Relaxed structures from a DFT study of N on O's site in a stack of monoclinic ZrO2(010) between TiN(001) electrodes

They can include metastable forms and reference structures, such as a clean host or a free molecule. Learned potentials proposed many of the starting structures, and made any amorphous part.

A periodic cell (N61O111Ti60Zr56, net moment 0.7 μB), relaxed in r2SCAN:
288
Lattice="10.6607 0 0 3.6445 10.1684 0 0.1102 0.0105 29.9772" pbc="T T T"
Ti 9.606 1.468 0.018
Ti 5.574 2.369 0.029
N 5.862 4.406 0.048
Ti 3.786 4.838 0.047
N 12.346 5.237 0.044
Ti 10.262 5.707 0.027
Ti 4.47 8.959 0.038
Ti 3.162 0.591 0.073
N 7.59 1.887 0.065
Ti 7.897 3.992 0.096
Ti 6.178 6.492 0.052
Ti 12.641 7.261 0.078
N 10.611 7.776 0.064
Ti 8.54 8.141 0.082
N 6.471 8.636 0.06
Ti 10.874 9.939 0.098
Ti 5.213 0.164 2.106
N 3.136 0.595 2.095
Ti 1.062 1.003 2.058
N 9.661 1.435 2.092
N 5.52 2.29 2.108
Ti 3.44 2.728 2.099
N 1.386 3.122 2.076
Ti 9.992 3.536 2.053
N 7.92 3.978 2.107
N 3.766 4.825 2.105
Ti 12.35 5.237 2.135
N 10.288 5.663 2.114
N 6.156 6.516 2.115
Ti 4.087 6.933 2.129
N 12.678 7.358 2.124
Ti 10.618 7.774 2.141
N 8.542 8.214 2.132
Ti 6.465 8.638 2.133
N 4.398 9.055 2.092
Ti 12.984 9.492 2.059
N 10.924 9.906 2.144
Ti 7.6 1.864 2.151
Ti 5.837 4.397 2.15
Ti 8.225 6.104 2.151
N 5.206 0.167 4.212
Ti 3.128 0.595 4.185
N 1.068 1.012 4.188
Ti 9.669 1.431 4.212
N 7.593 1.857 4.235
Ti 5.519 2.285 4.222
N 3.452 2.708 4.197
Ti 1.372 3.128 4.225
N 9.979 3.548 4.222
Ti 7.924 3.966 4.235
N 5.84 4.398 4.231
Ti 3.767 4.819 4.202
N 12.36 5.243 4.236
Ti 10.295 5.656 4.239
N 8.225 6.092 4.23
Ti 6.157 6.514 4.224
N 4.087 6.941 4.21
Ti 12.671 7.374 4.231
N 10.607 7.787 4.249
Ti 8.545 8.215 4.227
N 6.47 8.64 4.22
Ti 4.385 9.076 4.208
N 12.992 9.485 4.222
Ti 10.941 9.902 4.238
Ti 5.198 0.178 6.302
N 3.134 0.59 6.315
Ti 1.069 1.026 6.309
N 9.661 1.434 6.343
Ti 7.584 1.834 6.321
N 5.522 2.279 6.349
Ti 3.457 2.69 6.286
N 1.385 3.131 6.324
N 7.906 3.963 6.327
Ti 5.836 4.402 6.331
N 3.772 4.825 6.312
N 10.296 5.665 6.342
Ti 8.23 6.086 6.309
N 6.158 6.524 6.313
Ti 4.083 6.952 6.283
N 12.679 7.37 6.335
N 8.534 8.214 6.332
Ti 6.474 8.641 6.31
N 4.403 9.072 6.316
N 10.921 9.903 6.335
Ti 9.972 3.551 6.395
Ti 12.376 5.249 6.355
Ti 10.601 7.786 6.376
Ti 13 9.488 6.38
N 4.098 6.97 8.345
N 5.197 0.163 8.398
Ti 3.15 0.609 8.436
N 1.065 1.041 8.411
Ti 9.659 1.436 8.406
Ti 5.473 2.227 8.439
N 3.454 2.691 8.373
Ti 1.452 3.076 8.376
Ti 7.872 3.937 8.374
Ti 3.816 4.831 8.415
Ti 10.222 5.658 8.39
N 8.231 6.075 8.38
Ti 6.164 6.556 8.378
Ti 12.767 7.39 8.382
Ti 8.47 8.249 8.381
Ti 4.467 9.064 8.372
Ti 10.86 9.95 8.378
N 7.57 1.817 8.466
N 5.85 4.402 8.465
N 12.383 5.274 8.497
N 10.585 7.783 8.507
N 6.472 8.642 8.502
N 9.958 3.551 8.584
N 13.027 9.492 8.563
O 3.025 0.485 10.411
N 3.853 4.833 10.399
O 6.241 6.557 10.405
O 1.328 3.237 10.461
O 7.824 3.678 10.519
O 4.486 9.084 10.451
O 11.035 9.785 10.461
O 5.587 2.384 10.585
O 10.402 5.633 10.641
O 12.593 7.471 10.62
O 8.435 8.233 10.553
O 9.483 1.465 10.666
Zr 5.81 4.589 10.709
Zr 2.026 5.328 10.741
Zr 10.351 7.771 10.675
Zr 9.802 3.643 10.818
Zr 13.241 9.482 10.832
Zr 6.432 8.504 11.005
Zr 7.216 1.531 11.249
Zr 1.801 1.524 11.53
O 0.56 0.377 12.709
O 10.808 3.075 12.653
O 12.326 9.918 12.724
O 6.051 0.514 12.778
O 5.502 4.734 12.77
O 2.385 5.308 12.835
O 5.36 7.583 12.767
O 10.578 7.63 12.772
O 6.837 9.775 12.758
O 8.361 5.151 12.855
O 2.832 2.378 13.003
O 7.993 2.45 13.003
Zr 9.731 1.419 13.69
Zr 4.164 6.115 13.713
Zr 4.426 1.183 13.76
Zr 9.46 6.34 13.937
Zr 1.48 3.849 14.119
Zr 6.973 4.106 14.056
Zr 10.853 9.31 14.07
Zr 5.507 9.102 14.181
O 4.989 2.874 14.727
O 3.806 7.915 14.753
O 9.075 8.137 14.75
O 10.334 2.809 15.096
O 10.836 5.339 15.066
O 8.665 0.364 15.235
O 5.467 5.376 15.241
O 3.356 0.29 15.276
O 2.845 5.26 15.286
O 0.686 0.242 15.358
O 6.003 0.325 15.385
O 8.121 5.409 15.373
O 2.265 2.836 15.634
O 11.814 8.012 15.558
O 7.506 2.943 15.699
O 6.499 8.004 15.661
Zr 4.048 3.868 16.277
Zr 13.579 9.07 16.255
Zr 9.268 3.883 16.415
Zr 8.268 9.104 16.369
Zr 11.982 6.276 16.715
Zr 2.013 1.138 16.808
Zr 7.348 1.187 16.81
Zr 6.607 6.269 16.784
O 2.984 7.34 17.405
O 3.839 2.19 17.469
O 8.323 7.359 17.454
O 9.09 2.231 17.573
O 10.521 4.908 17.74
O 5.175 4.862 17.8
O 2.509 4.865 17.913
O 4.237 9.913 17.852
O 6.9 9.948 17.94
O 9.575 9.947 17.885
O 12.243 9.944 17.908
O 7.844 4.879 17.961
O 1.109 2.249 18.227
O 11.002 7.328 18.248
O 6.453 2.264 18.281
O 5.646 7.303 18.296
Zr 3.897 6.231 18.907
Zr 9.263 6.262 18.931
Zr 10.06 1.12 18.979
Zr 4.735 1.175 18.994
Zr 6.529 4.002 19.396
Zr 11.876 3.978 19.36
Zr 5.652 9.042 19.393
Zr 10.982 9.07 19.398
O 4.771 2.93 20.064
O 10.118 2.889 20.063
O 3.889 7.971 20.07
O 9.242 7.981 20.102
O 2.618 5.392 20.443
O 10.626 5.363 20.433
O 0.811 0.269 20.49
O 3.473 0.267 20.505
O 6.134 0.284 20.532
O 8.789 0.265 20.517
O 5.285 5.385 20.504
O 7.964 5.389 20.462
O 2.135 2.891 20.811
O 7.407 2.903 20.882
O 6.598 8.005 20.902
O 11.862 7.993 20.908
Zr 9.177 3.932 21.502
Zr 3.845 3.991 21.523
Zr 13.647 9.001 21.537
Zr 8.335 9.035 21.581
Zr 2.092 1.146 21.989
Zr 11.867 6.225 21.983
Zr 6.573 6.262 22.006
Zr 7.366 1.224 22.093
O 3.799 2.295 22.656
O 9.1 2.258 22.703
O 2.848 7.348 22.726
O 8.268 7.359 22.83
O 10.48 4.79 22.936
O 4.214 9.924 22.985
O 9.509 10.066 23.022
O 2.467 4.817 23.095
O 5.139 4.841 23.065
O 7.773 4.844 23.105
O 1.027 2.265 23.313
O 5.466 7.354 23.323
O 6.866 10.106 23.373
O 10.874 7.27 23.477
O 12.128 10.087 23.475
O 6.435 2.339 23.569
Zr 10.147 1.179 24.148
Zr 9.265 5.96 24.125
Zr 3.833 6.209 24.155
Zr 4.709 1.419 24.262
Zr 10.595 9.017 24.537
Zr 12.047 3.801 24.625
Zr 5.52 8.958 24.585
Zr 6.381 4.21 24.703
O 2.753 2.611 25.485
O 10.237 2.641 25.517
O 4.012 7.792 25.498
O 5.629 0.073 25.617
O 0.848 0.293 25.59
O 10.645 5.006 25.555
O 5.183 5.542 25.622
O 2.391 5.652 25.607
O 5.183 2.879 25.652
O 7.951 5.223 25.686
O 9.634 7.396 25.655
O 6.901 8.271 25.805
O 11.958 8.677 25.968
Zr 11.508 6.646 26.536
Zr 7.834 6.981 26.92
Zr 3.779 2.991 27.314
Zr 4.312 6.755 27.298
Zr 10.155 3.639 27.399
Zr 1.297 0.844 27.585
Zr 5.416 0.178 27.722
O 3.333 0.84 27.724
O 9.894 1.338 27.841
O 1.478 3.008 27.829
Zr 12.885 9.452 27.768
O 10.358 5.658 27.924
O 12.926 7.298 27.929
O 4.38 9.02 27.919
O 5.541 2.219 28.025
O 3.857 4.869 27.954
O 6.195 6.582 27.984
O 8.702 8.345 28.042
O 11.015 10.068 28.022
N 10.073 3.567 29.818
N 1.199 0.98 29.857
N 3.558 2.747 29.909
N 4.202 6.933 29.924
N 13.074 9.475 29.913
N 5.307 0.184 29.962
Ti 1.484 3.222 29.968
N 8.327 6.101 29.972

A periodic cell (N61O111Ti60Zr56, net moment 0.1 μB), relaxed in r2SCAN:
288
Lattice="10.6607 0 0 3.6445 10.1684 0 0.1102 0.0105 29.9772" pbc="T T T"
Ti 9.547 1.504 0.011
Ti 5.496 2.398 0.029
N 5.79 4.44 0.048
Ti 3.72 4.869 0.036
N 12.274 5.272 0.032
Ti 10.186 5.742 0.01
Ti 6.106 6.531 0.048
Ti 4.405 9.008 0.028
Ti 3.091 0.628 0.065
N 7.523 1.92 0.063
Ti 7.826 4.015 0.089
Ti 12.579 7.289 0.073
N 10.544 7.808 0.058
Ti 8.473 8.188 0.075
N 6.402 8.676 0.057
Ti 10.809 9.981 0.095
Ti 5.14 0.204 2.104
N 3.061 0.634 2.089
Ti 0.989 1.042 2.058
N 9.588 1.472 2.087
Ti 7.525 1.901 2.148
N 5.445 2.326 2.11
Ti 3.365 2.766 2.091
N 1.31 3.159 2.072
Ti 9.915 3.573 2.057
N 7.844 4.016 2.102
Ti 5.763 4.431 2.146
N 3.69 4.862 2.106
Ti 12.271 5.275 2.124
N 10.212 5.701 2.1
Ti 8.148 6.141 2.136
N 6.081 6.553 2.109
Ti 4.014 6.968 2.119
N 12.604 7.394 2.116
Ti 10.545 7.81 2.135
N 8.466 8.253 2.125
Ti 6.389 8.678 2.132
N 4.324 9.093 2.084
Ti 12.908 9.531 2.06
N 10.848 9.944 2.141
N 5.122 0.207 4.212
Ti 3.045 0.639 4.184
N 0.985 1.053 4.189
Ti 9.586 1.471 4.218
N 7.511 1.899 4.241
Ti 5.437 2.323 4.218
N 3.369 2.744 4.198
Ti 1.292 3.165 4.207
N 9.894 3.588 4.211
Ti 7.832 4.009 4.223
N 5.758 4.434 4.231
Ti 3.687 4.851 4.209
N 12.275 5.283 4.225
Ti 10.21 5.696 4.234
N 8.142 6.128 4.221
Ti 6.076 6.55 4.209
N 4.004 6.98 4.199
Ti 12.588 7.417 4.217
N 10.524 7.827 4.236
Ti 8.462 8.254 4.223
N 6.386 8.677 4.212
Ti 4.304 9.115 4.205
N 12.91 9.527 4.218
Ti 10.855 9.944 4.237
Ti 5.11 0.231 6.306
N 3.041 0.627 6.315
Ti 0.973 1.072 6.316
Ti 7.495 1.89 6.337
Ti 3.363 2.723 6.297
N 1.289 3.174 6.33
Ti 5.763 4.43 6.332
N 3.68 4.861 6.286
Ti 12.257 5.296 6.336
N 10.197 5.709 6.333
Ti 8.142 6.11 6.308
N 6.07 6.556 6.31
Ti 3.991 6.995 6.271
N 12.586 7.415 6.323
Ti 10.515 7.839 6.349
N 8.445 8.255 6.319
Ti 6.382 8.677 6.294
N 4.314 9.114 6.306
N 10.832 9.953 6.336
N 9.57 1.48 6.353
N 5.43 2.322 6.357
Ti 9.877 3.591 6.361
N 7.82 4.003 6.354
Ti 12.913 9.532 6.369
Ti 3.671 4.874 8.258
N 3.994 6.984 8.345
N 5.103 0.213 8.397
Ti 3.046 0.672 8.433
N 0.967 1.091 8.411
Ti 9.588 1.526 8.434
N 3.348 2.746 8.411
Ti 1.325 3.165 8.411
Ti 10.158 5.665 8.394
N 8.131 6.113 8.361
Ti 6.064 6.551 8.402
Ti 12.652 7.417 8.371
Ti 8.37 8.28 8.356
Ti 4.379 9.046 8.361
Ti 10.77 10.004 8.377
N 7.466 1.872 8.509
Ti 5.369 2.298 8.453
N 9.869 3.601 8.541
Ti 7.788 3.999 8.461
N 5.706 4.451 8.507
N 12.316 5.321 8.522
N 10.491 7.835 8.475
N 6.38 8.661 8.458
N 12.943 9.533 8.533
O 2.906 0.481 10.387
O 6.106 6.549 10.368
O 4.397 8.99 10.392
O 11.881 3.369 10.508
O 7.764 3.768 10.54
O 10.279 5.716 10.501
O 8.339 8.251 10.476
O 10.977 9.857 10.455
O 9.425 1.506 10.612
O 5.469 2.502 10.637
O 12.469 7.522 10.55
Zr 10.265 7.852 10.648
Zr 5.418 4.666 10.787
Zr 12.589 5.417 10.837
Zr 13.199 9.521 10.81
Zr 6.378 8.544 11
Zr 7.196 1.647 11.173
Zr 9.682 3.814 11.208
Zr 1.756 1.612 11.528
N 3.668 5.371 11.832
O 0.677 0.229 12.626
O 10.85 2.736 12.649
O 6.001 4.816 12.749
O 5.618 7.632 12.748
O 10.512 7.791 12.683
O 6.98 9.811 12.734
O 12.429 9.836 12.742
O 6.157 0.587 12.768
O 8.822 4.936 12.808
O 11.566 5.266 12.787
O 8.157 2.416 12.918
O 2.845 2.406 12.989
Zr 4.479 6.068 13.582
Zr 4.497 1.182 13.708
Zr 9.884 1.222 13.714
Zr 9.914 6.208 13.873
Zr 7.245 4.006 14.048
Zr 1.439 3.761 14.111
Zr 10.905 9.307 14.086
Zr 5.664 9.113 14.171
O 5.117 2.863 14.629
O 3.992 7.912 14.723
O 3.015 5.109 14.861
O 9.37 7.98 14.872
O 10.382 2.801 15.045
O 0.764 0.278 15.28
O 3.466 0.259 15.26
O 8.744 0.292 15.262
O 5.647 5.282 15.254
O 8.325 5.352 15.275
O 6.083 0.302 15.372
O 10.958 5.225 15.359
O 11.978 7.931 15.499
O 6.667 7.958 15.62
O 2.349 2.821 15.678
O 7.622 2.89 15.736
Zr 4.15 3.854 16.146
Zr 13.716 8.992 16.19
Zr 8.4 9.027 16.327
Zr 9.399 3.883 16.442
Zr 6.728 6.211 16.747
Zr 2.144 1.131 16.794
Zr 7.465 1.144 16.824
Zr 12.023 6.303 16.812
O 3.998 2.157 17.402
O 3.099 7.305 17.383
O 8.416 7.316 17.482
O 9.224 2.179 17.557
O 5.253 4.807 17.776
O 2.577 4.853 17.834
O 4.352 9.879 17.798
O 7.923 4.834 17.938
O 10.574 4.866 17.876
O 7.012 9.917 17.929
O 9.679 9.903 17.876
O 12.346 9.899 17.934
O 1.233 2.206 18.251
O 6.58 2.202 18.321
O 5.742 7.253 18.251
O 11.068 7.317 18.269
Zr 3.999 6.169 18.867
Zr 4.816 1.141 18.959
Zr 10.164 1.071 18.962
Zr 9.312 6.23 18.966
Zr 5.747 8.998 19.346
Zr 6.593 3.96 19.375
Zr 11.944 3.951 19.353
Zr 11.062 9.076 19.414
O 4.825 2.9 20.038
O 3.981 7.919 20.033
O 10.194 2.848 20.069
O 9.328 7.954 20.129
O 2.682 5.348 20.401
O 0.9 0.212 20.463
O 3.548 0.237 20.494
O 8.875 0.236 20.533
O 6.21 0.262 20.535
O 5.35 5.348 20.493
O 8.024 5.349 20.458
O 10.688 5.329 20.482
O 2.192 2.858 20.822
O 7.464 2.883 20.901
O 6.67 7.963 20.879
O 11.944 7.958 20.898
Zr 9.246 3.891 21.502
Zr 3.898 3.955 21.503
Zr 13.744 8.942 21.496
Zr 8.392 9.007 21.567
Zr 2.145 1.111 21.975
Zr 6.621 6.227 21.995
Zr 11.913 6.204 21.989
Zr 7.434 1.199 22.095
O 9.163 2.225 22.706
O 3.85 2.266 22.651
O 2.904 7.318 22.716
O 8.311 7.333 22.835
O 10.513 4.761 22.975
O 4.267 9.887 22.966
O 9.559 10.045 23.016
O 2.506 4.792 23.08
O 5.176 4.811 23.059
O 7.803 4.821 23.116
O 1.077 2.231 23.303
O 5.511 7.319 23.309
O 6.921 10.073 23.373
O 10.913 7.242 23.489
O 12.158 10.076 23.52
O 6.495 2.309 23.584
Zr 10.202 1.128 24.133
Zr 9.276 5.941 24.134
Zr 3.868 6.179 24.147
Zr 4.765 1.379 24.233
Zr 10.616 8.992 24.534
Zr 12.043 3.798 24.6
Zr 5.613 8.898 24.587
Zr 6.398 4.176 24.707
O 2.701 2.628 25.527
O 10.274 2.594 25.519
O 4.051 7.778 25.48
O 5.625 0.035 25.616
O 0.93 0.26 25.561
O 5.159 2.845 25.628
O 10.655 4.971 25.584
O 5.183 5.496 25.63
O 2.387 5.67 25.583
O 7.982 5.146 25.714
O 9.649 7.372 25.665
O 6.95 8.123 25.791
O 11.96 8.668 25.983
Zr 11.507 6.638 26.539
Zr 7.895 6.889 27.002
Zr 3.747 3.021 27.3
Zr 4.298 6.773 27.283
Zr 10.092 3.654 27.366
Zr 1.244 0.897 27.512
Zr 5.368 0.201 27.702
O 3.276 0.87 27.731
O 9.841 1.36 27.83
O 1.407 3.049 27.835
Zr 12.836 9.47 27.782
O 3.806 4.899 27.949
O 10.23 5.705 27.895
O 12.9 7.311 27.935
O 4.328 9.072 27.911
O 5.494 2.245 28.023
O 6.168 6.603 27.985
O 8.642 8.386 28.043
O 10.961 10.096 28.019
N 10 3.602 29.807
N 1.132 1.018 29.854
N 3.491 2.782 29.903
N 4.141 6.97 29.923
N 13.01 9.508 29.918
N 5.24 0.22 29.957
Ti 1.416 3.251 29.963
N 8.256 6.14 29.952

A periodic cell (N61O111Ti60Zr56, net moment 0.6 μB), relaxed in r2SCAN:
288
Lattice="10.6607 0 0 3.6445 10.1684 0 0.1102 0.0105 29.9772" pbc="T T T"
Ti 9.548 1.499 0.011
Ti 5.506 2.392 0.034
N 5.798 4.432 0.049
Ti 3.726 4.862 0.049
N 12.278 5.264 0.029
Ti 10.197 5.734 0.016
Ti 4.411 8.988 0.036
Ti 3.101 0.623 0.07
N 7.527 1.913 0.064
Ti 7.829 4.011 0.091
Ti 6.112 6.521 0.053
Ti 12.582 7.281 0.077
N 10.55 7.801 0.061
Ti 8.475 8.179 0.081
N 6.409 8.665 0.059
Ti 10.815 9.972 0.096
Ti 5.145 0.196 2.106
N 3.068 0.626 2.094
Ti 0.995 1.035 2.051
N 9.594 1.463 2.087
Ti 7.532 1.893 2.15
N 5.451 2.32 2.114
Ti 3.371 2.759 2.1
N 1.317 3.151 2.072
Ti 9.923 3.562 2.057
N 7.85 4.008 2.103
Ti 5.767 4.423 2.146
N 3.696 4.852 2.113
Ti 12.28 5.264 2.124
N 10.219 5.691 2.1
Ti 8.155 6.132 2.143
N 6.087 6.544 2.113
Ti 4.019 6.957 2.13
N 12.611 7.384 2.122
Ti 10.553 7.802 2.139
N 8.474 8.244 2.127
Ti 6.395 8.67 2.134
N 4.331 9.083 2.09
Ti 12.917 9.521 2.058
N 10.855 9.935 2.142
N 5.131 0.2 4.21
Ti 3.052 0.631 4.188
N 0.992 1.043 4.187
Ti 9.595 1.459 4.214
N 7.517 1.887 4.236
Ti 5.442 2.321 4.227
N 3.376 2.739 4.207
Ti 1.3 3.157 4.222
N 9.902 3.577 4.204
Ti 7.841 3.998 4.225
N 5.762 4.427 4.241
Ti 3.693 4.843 4.202
N 12.286 5.272 4.239
Ti 10.217 5.687 4.232
N 8.149 6.12 4.218
Ti 6.083 6.537 4.22
N 4.012 6.968 4.212
Ti 12.598 7.401 4.227
N 10.533 7.817 4.237
Ti 8.469 8.246 4.221
N 6.394 8.67 4.213
Ti 4.312 9.109 4.206
N 12.918 9.515 4.219
Ti 10.866 9.932 4.236
Ti 5.117 0.22 6.299
N 3.051 0.625 6.317
Ti 0.987 1.064 6.314
N 9.581 1.466 6.342
Ti 7.506 1.871 6.324
Ti 3.369 2.733 6.31
N 1.301 3.165 6.327
Ti 9.893 3.581 6.349
N 7.821 3.992 6.332
N 3.686 4.855 6.338
N 10.211 5.694 6.33
Ti 8.14 6.107 6.294
N 6.074 6.551 6.312
Ti 4.001 6.967 6.284
N 12.597 7.399 6.33
Ti 10.522 7.823 6.349
N 8.452 8.246 6.312
Ti 6.389 8.67 6.297
N 4.323 9.1 6.308
N 10.841 9.938 6.328
N 5.437 2.313 6.359
Ti 5.737 4.431 6.365
Ti 12.299 5.277 6.373
Ti 12.922 9.514 6.373
N 8.143 6.106 8.349
Ti 8.381 8.287 8.347
N 5.114 0.199 8.391
Ti 3.059 0.645 8.43
N 0.979 1.072 8.418
Ti 9.588 1.511 8.414
Ti 5.383 2.262 8.447
N 3.358 2.734 8.416
Ti 1.321 3.132 8.386
Ti 7.814 3.955 8.396
Ti 10.114 5.66 8.375
Ti 6.08 6.58 8.385
N 4.01 6.988 8.352
Ti 12.677 7.404 8.374
Ti 4.393 9.074 8.358
Ti 10.778 9.993 8.363
N 7.485 1.85 8.488
N 9.868 3.583 8.52
N 5.756 4.431 8.489
Ti 3.701 4.876 8.455
N 12.289 5.311 8.531
N 10.497 7.82 8.475
N 6.39 8.671 8.473
N 12.946 9.519 8.534
O 2.937 0.49 10.417
O 6.189 6.579 10.384
O 4.409 9.029 10.418
O 11.779 3.322 10.482
O 7.786 3.705 10.54
O 10.191 5.691 10.499
O 8.351 8.282 10.474
O 10.973 9.826 10.452
O 9.44 1.486 10.63
O 5.527 2.411 10.616
O 12.472 7.5 10.591
Zr 10.251 7.831 10.629
Zr 5.696 4.603 10.68
N 3.712 4.943 10.683
Zr 12.469 5.382 10.746
Zr 13.179 9.485 10.755
Zr 6.389 8.542 10.988
Zr 7.217 1.584 11.186
Zr 9.677 3.764 11.181
Zr 1.74 1.617 11.485
O 0.756 0.251 12.707
O 10.838 2.738 12.666
O 5.527 7.63 12.744
O 10.504 7.782 12.689
O 12.449 9.834 12.743
O 6.166 0.565 12.789
O 5.833 4.786 12.775
O 8.808 4.933 12.806
O 11.649 5.271 12.776
O 7.048 9.727 12.771
O 8.143 2.417 12.941
O 2.846 2.397 12.968
Zr 4.491 1.183 13.688
Zr 9.888 1.207 13.718
Zr 4.543 6.121 13.749
Zr 9.917 6.207 13.865
Zr 7.234 3.998 14.021
Zr 1.411 3.732 14.102
Zr 10.909 9.301 14.082
Zr 5.662 9.148 14.165
O 5.121 2.852 14.671
O 3.061 5.051 14.706
O 4.052 7.865 14.822
O 9.407 7.956 14.912
O 10.368 2.791 15.062
O 0.749 0.264 15.311
O 3.453 0.289 15.259
O 8.738 0.299 15.271
O 10.975 5.228 15.349
O 5.632 5.352 15.259
O 8.313 5.353 15.264
O 6.079 0.295 15.373
O 12.009 7.934 15.498
O 6.695 7.967 15.605
O 2.332 2.841 15.69
O 7.607 2.914 15.719
Zr 4.132 3.825 16.159
Zr 13.698 9.02 16.244
Zr 8.398 9.041 16.322
Zr 9.387 3.895 16.438
Zr 2.128 1.135 16.808
Zr 7.448 1.159 16.821
Zr 6.743 6.248 16.787
Zr 11.982 6.337 16.841
O 3.981 2.166 17.408
O 3.062 7.327 17.423
O 8.401 7.342 17.509
O 9.199 2.196 17.562
O 5.244 4.818 17.761
O 2.562 4.87 17.802
O 4.337 9.895 17.821
O 7.914 4.855 17.945
O 10.555 4.89 17.877
O 6.998 9.929 17.93
O 9.669 9.92 17.881
O 12.336 9.911 17.93
O 1.215 2.223 18.248
O 5.725 7.274 18.247
O 6.561 2.218 18.312
O 11.035 7.346 18.277
Zr 3.99 6.174 18.871
Zr 4.808 1.145 18.974
Zr 10.146 1.094 18.976
Zr 9.301 6.242 18.994
Zr 6.584 3.966 19.386
Zr 11.933 3.964 19.357
Zr 5.738 9.014 19.368
Zr 11.048 9.099 19.434
O 4.814 2.912 20.033
O 3.983 7.925 20.046
O 10.185 2.866 20.071
O 9.324 7.971 20.151
O 2.673 5.355 20.384
O 0.887 0.228 20.469
O 3.535 0.243 20.495
O 8.864 0.248 20.533
O 6.195 0.284 20.54
O 10.68 5.343 20.482
O 5.342 5.356 20.489
O 8.014 5.359 20.467
O 2.18 2.869 20.818
O 7.455 2.891 20.9
O 6.663 7.97 20.88
O 11.943 7.967 20.889
Zr 9.234 3.9 21.519
Zr 3.887 3.965 21.509
Zr 13.736 8.952 21.504
Zr 8.377 9.022 21.593
Zr 2.133 1.121 21.988
Zr 6.607 6.239 22.009
Zr 11.901 6.219 22
Zr 7.416 1.215 22.12
O 3.848 2.268 22.637
O 9.15 2.236 22.714
O 2.89 7.329 22.72
O 8.29 7.345 22.845
O 10.508 4.772 22.976
O 4.256 9.895 22.971
O 9.544 10.059 23.025
O 2.497 4.801 23.071
O 5.167 4.822 23.057
O 7.799 4.831 23.115
O 1.067 2.241 23.302
O 5.499 7.335 23.313
O 6.907 10.083 23.378
O 10.892 7.262 23.474
O 12.144 10.092 23.53
O 6.471 2.327 23.583
Zr 10.199 1.132 24.15
Zr 9.272 5.95 24.142
Zr 3.861 6.189 24.154
Zr 4.736 1.411 24.26
Zr 10.599 9.005 24.549
Zr 12.045 3.8 24.609
Zr 5.607 8.907 24.614
Zr 6.399 4.19 24.716
O 2.762 2.636 25.472
O 10.275 2.613 25.508
O 4.042 7.782 25.486
O 5.608 0.05 25.616
O 0.927 0.274 25.575
O 10.653 4.984 25.579
O 5.178 5.506 25.627
O 2.381 5.667 25.58
O 5.194 2.856 25.654
O 7.981 5.154 25.713
O 9.645 7.38 25.666
O 6.942 8.118 25.805
O 11.956 8.666 25.98
Zr 11.504 6.642 26.545
Zr 7.9 6.883 27.022
Zr 3.751 3.017 27.303
Zr 4.3 6.772 27.296
Zr 10.101 3.649 27.373
Zr 1.25 0.872 27.568
Zr 5.369 0.201 27.716
O 3.286 0.868 27.717
O 9.842 1.356 27.823
O 1.426 3.04 27.813
Zr 12.837 9.466 27.787
O 10.223 5.705 27.893
O 12.899 7.305 27.936
O 4.333 9.045 27.914
O 5.495 2.245 28.032
O 3.812 4.894 27.951
O 6.171 6.59 27.99
O 8.651 8.383 28.046
O 10.964 10.09 28.016
N 10.008 3.593 29.802
N 1.138 1.008 29.85
N 3.496 2.773 29.909
N 4.146 6.959 29.926
N 13.015 9.5 29.918
N 5.247 0.213 29.962
Ti 1.423 3.247 29.959
N 8.261 6.133 29.953
